Relaxed structures: Fm-3m Ir(110) on P-43m Cu3VSe4(110)

4 cells of Ir(110) on 1 of Cu3VSe4(110), with [1-10] along [001]; the film is strained by +2.3% and +2.3% in the plane and −0.9% along its normal. The learned potential PET-MAD placed the film on the substrate, for up to three pairs of terminations. DFT then relaxed up to 6 Å on each side of the interface, with the rest of the substrate held and the rest of the film rigid, and the same atoms of each slab alone.

The interface (Cu18Ir36Se24V6), relaxed in r2SCAN+rVV10:
84
Lattice="5.5464 0 0 0 7.8438 0 0 0 48" pbc="T T F"
Se 4.11 0.018 6.808
Cu 3.091 2.006 7.269
Cu 5.542 0.001 8.716
Se 1.463 5.954 8.665
V 2.76 7.822 8.743
Se 1.378 1.976 8.791
Cu 2.793 1.952 10.711
Se 4.128 3.928 10.746
Cu 2.732 5.874 10.68
Se 4.127 7.818 10.651
Se 1.415 2.002 12.662
Cu 0 3.922 12.662
V 2.773 3.922 12.662
Se 1.415 5.842 12.662
Cu 2.773 1.961 14.623
Se 4.131 3.922 14.582
Cu 2.773 5.883 14.623
Se 4.131 0 14.664
Cu 0 0 16.584
V 2.773 0 16.584
Se 1.415 1.92 16.584
Se 1.415 5.923 16.584
Se 4.131 0 18.504
Cu 2.773 1.961 18.545
Cu 2.773 5.883 18.545
Se 4.131 3.922 18.585
Se 1.415 2.002 20.506
Cu 0 3.922 20.506
V 2.773 3.922 20.506
Se 1.415 5.842 20.506
Se 4.131 3.922 22.426
Se 4.131 0 22.508
Cu 2.773 1.961 22.467
Cu 2.773 5.883 22.467
Cu 0 0 24.428
V 2.773 0 24.428
Se 1.415 1.92 24.428
Se 1.415 5.923 24.428
Cu 2.82 1.959 26.335
Cu 2.829 5.876 26.328
Se 4.136 7.842 26.317
Se 3.771 3.916 27.196
Se 1.008 2.009 28.144
Se 1.015 5.799 28.143
V 2.21 3.901 29.247
Cu 4.919 3.896 29.278
Cu 1.785 7.823 29.307
Se 4.273 7.819 29.45
Ir 0.861 2.076 30.618
Ir 0.861 5.719 30.617
Ir 3.578 1.997 30.651
Ir 3.579 5.798 30.652
Ir 2.207 3.898 31.917
Ir 2.172 7.82 31.939
Ir 4.964 7.819 31.919
Ir 4.956 3.897 31.962
Ir 0.795 1.921 33.258
Ir 3.557 1.934 33.282
Ir 0.796 5.874 33.258
Ir 3.556 5.861 33.282
Ir 2.198 3.898 34.645
Ir 4.964 3.897 34.627
Ir 2.186 7.82 34.631
Ir 4.964 7.819 34.624
Ir 0.798 1.937 35.968
Ir 3.572 1.937 35.968
Ir 0.798 5.859 35.968
Ir 3.572 5.859 35.968
Ir 2.185 3.897 37.281
Ir 4.958 3.897 37.281
Ir 2.185 7.819 37.281
Ir 4.958 7.819 37.281
Ir 0.8 1.937 38.642
Ir 3.573 1.937 38.642
Ir 0.8 5.859 38.642
Ir 3.573 5.859 38.642
Ir 2.189 3.897 40.047
Ir 4.962 3.897 40.047
Ir 2.189 7.819 40.047
Ir 4.962 7.819 40.047
Ir 0.802 1.936 41.197
Ir 3.575 1.936 41.197
Ir 0.802 5.858 41.197
Ir 3.575 5.858 41.197

The strained slab of Fm-3m Ir(110) alone (Ir36), relaxed in r2SCAN+rVV10:
36
Lattice="5.5464 0 0 0 7.8438 0 0 0 24" pbc="T T F"
Ir 0.826 1.934 6.797
Ir 3.599 1.934 6.797
Ir 0.826 5.856 6.797
Ir 3.599 5.856 6.797
Ir 2.213 3.895 7.934
Ir 4.986 3.895 7.934
Ir 2.213 7.817 7.934
Ir 4.986 7.817 7.934
Ir 0.826 1.934 9.351
Ir 3.599 1.934 9.351
Ir 0.826 5.856 9.351
Ir 3.599 5.856 9.351
Ir 2.213 3.896 10.669
Ir 4.986 3.896 10.669
Ir 2.213 7.818 10.669
Ir 4.986 7.818 10.669
Ir 0.826 1.934 12.005
Ir 3.599 1.934 12.005
Ir 0.826 5.856 12.005
Ir 3.599 5.856 12.005
Ir 2.213 3.895 13.318
Ir 4.986 3.895 13.318
Ir 2.213 7.817 13.318
Ir 4.986 7.817 13.318
Ir 0.828 1.935 14.679
Ir 3.601 1.935 14.679
Ir 0.828 5.857 14.679
Ir 3.601 5.857 14.679
Ir 2.216 3.895 16.085
Ir 4.99 3.895 16.085
Ir 2.216 7.817 16.085
Ir 4.99 7.817 16.085
Ir 0.83 1.933 17.234
Ir 3.603 1.933 17.234
Ir 0.83 5.855 17.234
Ir 3.603 5.855 17.234
